Relaxed surfaces of KNaVMoO6 (P4/nmm)

Miller indices refer to the conventional cell with roughly a = 5.4 Å, c = 7.6 Å. A slab's termination, or an adsorbate's site, needn't be the most stable one. Unless it was free, the lattice is the bulk crystal's, which may come from another functional.

A (001) slab (4 K, 4 Mo, 4 Na, 24 O and 4 V atoms), relaxed in r2SCAN with the first 16 atoms held:
40
Lattice="5.3731 0 0 0 5.3731 0 0 0 31.347" pbc="T T F"
V 1.343 1.343 13.47
O 0.014 0.014 13.629
O 2.672 0.014 13.629
O 0.014 2.672 13.629
O 2.672 2.672 13.629
Mo 4.03 4.03 13.784
O 4.03 4.03 15.597
O 1.343 1.343 15.75
K 4.03 1.343 15.673
K 1.343 4.03 15.673
Mo 1.343 1.343 17.563
O 2.701 2.701 17.718
O 5.359 2.701 17.718
O 2.701 5.359 17.718
O 5.359 5.359 17.718
V 4.03 4.03 17.877
K 4.03 1.343 7.711
O 1.343 1.343 7.821
Mo 1.343 1.343 9.571
O 2.732 2.715 9.732
O 5.327 2.715 9.732
O 2.732 5.345 9.732
O 5.327 5.345 9.732
V 4.03 4.03 10.043
O 1.343 1.343 11.707
Na 4.03 1.343 11.741
Na 1.343 4.03 11.697
O 4.03 4.03 11.718
O 1.343 1.343 19.629
Na 1.343 4.03 19.607
O 4.03 4.03 19.64
Na 4.03 1.343 19.651
V 1.343 1.343 21.304
O 0.046 0.028 21.615
O 2.641 0.028 21.615
O 0.046 2.658 21.615
O 2.641 2.658 21.615
Mo 4.03 4.03 21.775
O 4.03 4.03 23.526
K 1.343 4.03 23.636

A (102) slab (16 K, 16 Mo, 16 Na, 96 O and 16 V atoms), relaxed in r2SCAN with the first 64 atoms held:
160
Lattice="5.3731 0 0 0 26.6673 0 0 0 28.2834" pbc="T T F"
O 1.343 1.264 11.835
Na 4.03 1.254 11.821
K 4.03 7.921 11.821
O 1.343 14.598 11.835
Na 4.03 14.588 11.821
K 4.03 21.254 11.821
Mo 4.03 4.637 11.889
O 1.343 7.966 11.883
Mo 4.03 17.971 11.889
O 1.343 21.3 11.883
V 4.03 11.39 12.007
V 4.03 24.724 12.007
O 0.014 3.452 12.568
O 2.672 3.452 12.568
O 0.014 16.785 12.568
O 2.672 16.785 12.568
O 2.701 10.225 12.665
O 5.359 10.225 12.665
O 2.701 23.558 12.665
O 5.359 23.558 12.665
V 1.343 2.286 13.226
V 1.343 15.62 13.226
Mo 1.343 9.039 13.344
Mo 1.343 22.373 13.344
O 4.03 5.71 13.35
K 1.343 5.756 13.412
Na 1.343 12.422 13.412
O 4.03 12.412 13.398
O 4.03 19.044 13.35
K 1.343 19.089 13.412
O 4.03 25.746 13.398
Na 1.343 25.756 13.412
O 0.014 1.309 14.142
O 2.672 1.309 14.142
O 0.014 14.643 14.142
O 2.672 14.643 14.142
O 2.701 8.037 14.272
O 5.359 8.037 14.272
O 2.701 21.371 14.272
O 5.359 21.371 14.272
K 4.03 3.59 15.002
O 1.343 10.267 15.016
Na 4.03 10.257 15.002
K 4.03 16.924 15.002
O 1.343 23.601 15.016
Na 4.03 23.591 15.002
Mo 4.03 0.307 15.07
O 1.343 3.636 15.064
Mo 4.03 13.64 15.07
O 1.343 16.969 15.064
V 4.03 7.06 15.188
V 4.03 20.394 15.188
O 0.014 12.455 15.749
O 2.672 12.455 15.749
O 0.014 25.788 15.749
O 2.672 25.788 15.749
O 2.701 5.894 15.846
O 5.359 5.894 15.846
O 2.701 19.228 15.846
O 5.359 19.228 15.846
V 1.343 11.289 16.407
V 1.343 24.623 16.407
O 4.03 1.38 16.531
O 4.03 14.714 16.531
O 4.209 6.74 7.088
O 4.209 20.074 7.088
Na 0.275 4.284 7.203
Na 0.275 17.618 7.203
O 4.311 2.475 7.452
O 4.311 15.808 7.452
O 4.053 9.589 7.624
O 4.053 22.923 7.624
K 3.933 12.356 7.847
K 3.933 25.69 7.847
Mo 4.075 7.976 8.279
Mo 4.075 21.309 8.279
O 1.959 3.169 8.366
O 1.959 16.502 8.366
O 1.219 12.231 8.55
O 1.219 25.564 8.55
O 1.259 5.641 8.698
O 1.259 18.975 8.698
V 3.394 2.523 8.816
V 3.394 15.856 8.816
O 2.645 7.813 9.377
O 2.645 21.147 9.377
O 0.023 1.119 9.517
O 0.061 7.886 9.464
O 0.023 14.452 9.517
O 0.061 21.219 9.464
O 2.812 0.941 9.571
O 2.812 14.275 9.571
Mo 1.22 13.301 9.934
Mo 1.22 26.634 9.934
K 1.394 10.019 9.983
K 1.394 23.352 9.983
V 1.343 6.469 10.054
V 1.343 19.802 10.054
O 4.047 3.472 10.184
O 4.047 16.806 10.184
Na 1.024 3.375 10.395
Na 1.024 16.708 10.395
O 3.132 11.916 10.683
O 3.132 25.25 10.683
O 0.03 5.667 11.015
O 2.662 5.662 10.992
O 0.03 19.001 11.015
O 2.662 18.996 10.992
O 0.347 12.271 11.185
O 0.347 25.604 11.185
Na 1.351 8.094 16.396
Na 1.351 21.428 16.396
Mo 1.335 4.717 16.51
Mo 1.335 18.051 16.51
K 1.341 1.446 16.575
K 1.341 14.78 16.575
O 4.043 8.169 16.658
O 4.043 21.503 16.658
O 0.061 10.422 17.439
O 2.675 10.426 17.383
O 0.062 23.755 17.44
O 2.676 23.76 17.383
O 0.025 3.731 17.476
O 2.72 3.789 17.475
O 0.025 17.064 17.476
O 2.72 17.123 17.475
Na 4.02 6.197 18.025
Na 4.02 19.53 18.025
O 1.338 5.944 18.267
Mo 4.027 9.462 18.257
K 4.067 12.711 18.278
O 1.337 19.277 18.267
Mo 4.026 22.796 18.257
K 4.068 26.045 18.278
V 4.016 3.278 18.667
V 4.016 16.611 18.667
O 2.65 8.237 19.042
O 1.493 12.872 19.008
O 2.648 21.572 19.04
O 1.493 26.205 19.008
O 5.295 8.17 19.118
O 5.293 21.502 19.119
O 4.991 1.75 19.42
V 1.322 7.205 19.431
O 4.99 15.083 19.42
V 1.321 20.538 19.431
O 4.211 4.507 19.71
O 4.024 10.459 19.715
O 4.211 17.841 19.711
O 4.023 23.793 19.715
Mo 1.245 1.104 19.771
O 2.498 2.365 19.75
Mo 1.244 14.438 19.772
O 2.497 15.7 19.751
Na 1.361 4.413 20.166
Na 1.36 17.747 20.167
K 1.344 10.467 20.25
K 1.344 23.801 20.25
O 1.388 6.573 20.934
O 1.389 19.907 20.934
